Relaxed point defects in SnCl2F2 (C2/c)

Each is one defect in a periodic cell, named by the atoms that it adds and removes. Nearby atoms may have rearranged, and its site needn't be the most stable one. Unless it was free, the lattice is the bulk crystal's, which may come from another functional.

Sn in place of one Cl atom (Cl19F20Sn11, charge +3), loosely relaxed in r2SCAN+rVV10:
50
Lattice="1.4279 -3.726 8.8243 -9.3631 -3.726 4.4699 -4.0729 -11.1779 -4.3929" pbc="T T T"
F -5.77 -8.088 0.02
F -0.956 -3.191 -0.048
Cl -5.242 -12.286 0.413
Cl -4.958 -5.086 0.735
Sn -7.533 -8.623 1.007
Cl -3.094 -8.686 1.386
Cl -9.967 -12.671 1.762
Cl -3.167 -1.389 1.759
F -9.226 -7.951 2.018
F -2.203 -4.332 2.054
F -6.956 -7.018 2.306
F -6.969 -14.336 2.388
F -0.24 -2.695 2.452
Cl -6.698 -10.075 2.556
Sn -12.559 -15.663 2.934
Sn -2.064 -9.802 3.072
Sn -8.721 -13.816 3.312
Sn -8.633 -6.43 3.305
Sn -2.151 -2.686 3.323
Cl -10.851 -10.047 3.887
F -3.926 -10.451 3.968
Cl -4.091 -6.262 3.966
F -10.508 -14.507 4.279
F -3.804 -3.272 4.345
F -8.196 -8.076 4.518
F -1.537 -4.188 4.612
F -8.281 -15.425 4.674
Cl -1.298 -8.438 4.713
Cl -7.871 -12.366 4.856
Cl -7.362 -5.192 4.876
Cl -3.666 -13.997 4.956
Sn -3.487 -11.795 5.363
Sn -9.938 -8.7 5.445
Sn -3.231 -4.922 5.609
Sn -9.935 -15.964 5.717
Cl -5.251 -8.463 6.312
F -5.169 -11.435 6.362
F -11.766 -15.382 6.507
F -5.001 -4.408 6.59
F -9.638 -14.19 6.767
F -2.859 -10.721 6.913
Cl -8.849 -9.575 7.223
Cl -2.213 -6.174 7.216
Cl -9.141 -17.367 7.295
Sn -4.642 -9.948 7.934
Cl -7.088 -13.548 8.174
Cl -6.925 -6.281 8.563
F -6.427 -10.518 8.733
F -11.068 -15.146 8.99
Cl -8.178 -8.524 10.874

Sn in place of one Cl atom (Cl19F20Sn11, charge -1), loosely relaxed in r2SCAN+rVV10:
50
Lattice="1.4279 -3.726 8.8243 -9.3631 -3.726 4.4699 -4.0729 -11.1779 -4.3929" pbc="T T T"
Cl -6.881 -12.395 -2.783
Sn -3.636 -10.147 -0.913
Cl -8.25 -9.949 -0.441
F -1.05 -3.367 -0.119
F -5.615 -8.1 -0.038
Cl -5.086 -12.342 0.285
Sn -7.33 -8.504 1.124
Cl -12.401 -15.355 1.745
Cl -9.914 -12.525 1.829
Cl -2.787 -8.647 1.971
F -2.398 -4.341 2.009
F -8.975 -7.994 2.141
F -6.671 -6.97 2.221
F -7.019 -14.248 2.307
Cl -6.276 -10.045 2.511
Sn -1.92 -2.693 3.126
Sn -8.738 -13.8 3.342
Sn -1.934 -10.185 3.467
Sn -8.477 -6.129 3.473
Cl -4.461 -13.607 3.638
Cl -4.352 -6.037 3.901
Cl -11.089 -10.127 4.005
F -3.657 -3.072 4.198
F -10.479 -14.394 4.337
F -3.716 -10.702 4.264
F -8.284 -15.429 4.618
F -1.534 -4.192 4.552
F -8.199 -8.428 4.712
Cl -7.859 -12.365 4.873
Sn -3.494 -12.532 5.508
Sn -9.978 -8.726 5.463
Sn -3.286 -4.769 5.47
Sn -9.962 -16.083 5.656
Cl -5.513 -8.492 6.147
F -5.254 -11.538 6.351
F -11.745 -15.451 6.46
F -5.038 -4.278 6.485
F -9.566 -14.416 6.847
F -2.917 -10.564 6.77
F -9.526 -7.033 6.824
Cl -2.34 -6.137 7.031
Cl -9.358 -10.087 7.217
Sn -4.647 -10.031 7.623
Cl -6.766 -6.274 8.46
F -6.339 -10.602 8.643
F -10.925 -15.632 8.946
Cl -3.698 -8.701 9.255
Cl -10.253 -12.575 9.465
Cl -8.25 -8.729 10.5
Cl -4.895 -6.268 11.592

Sn in place of one Cl atom (Cl19F20Sn11, charge +2, atomic moments summing to 0.7 μB), loosely relaxed in r2SCAN+rVV10:
50
Lattice="1.4279 -3.726 8.8243 -9.3631 -3.726 4.4699 -4.0729 -11.1779 -4.3929" pbc="T T T"
Cl -6.991 -12.182 -2.473
Sn -3.17 -11.081 -1.014
F -1.052 -2.964 -0.097
F -5.733 -8.056 0.128
Cl -5.081 -12.321 0.535
Cl -4.973 -5.049 0.461
Sn -7.493 -8.42 1.175
Cl -3.2 -9.291 1.333
Cl -10.071 -12.699 1.953
F -2.387 -4.162 2.016
F -9.203 -7.766 2.147
F -6.922 -14.315 2.357
F -6.984 -6.739 2.42
F -0.266 -2.952 2.397
Cl -6.578 -9.796 2.764
Sn -2.098 -10.279 3.198
Sn -2.062 -2.587 3.314
Sn -8.622 -13.829 3.359
Sn -8.701 -6.136 3.367
Cl -4.243 -6.103 3.877
Cl -4.304 -13.876 3.987
Cl -10.859 -9.793 3.973
F -3.829 -10.824 4.146
F -10.408 -14.481 4.395
F -3.734 -3.114 4.35
Cl -1.402 -8.525 4.451
F -8.21 -15.505 4.627
F -8.219 -7.725 4.649
F -1.533 -4.167 4.552
Cl -7.801 -12.406 4.917
Cl -7.785 -4.7 4.985
Sn -3.406 -12.377 5.543
Sn -9.955 -8.409 5.544
Sn -3.243 -4.873 5.515
Sn -9.825 -16.202 5.656
Cl -5.448 -8.59 6.166
F -11.669 -15.78 6.504
F -5.15 -11.66 6.464
F -4.96 -4.354 6.564
F -9.608 -14.511 6.835
F -2.879 -10.726 6.801
Cl -2.191 -6.19 7.046
Cl -8.962 -9.687 7.149
Sn -4.619 -10.051 7.723
Cl -6.988 -6.054 8.311
Cl -7.14 -13.525 8.521
F -6.374 -10.489 8.735
F -10.955 -15.485 9.018
Cl -8.09 -8.434 10.605
Cl -4.802 -6.482 11.474
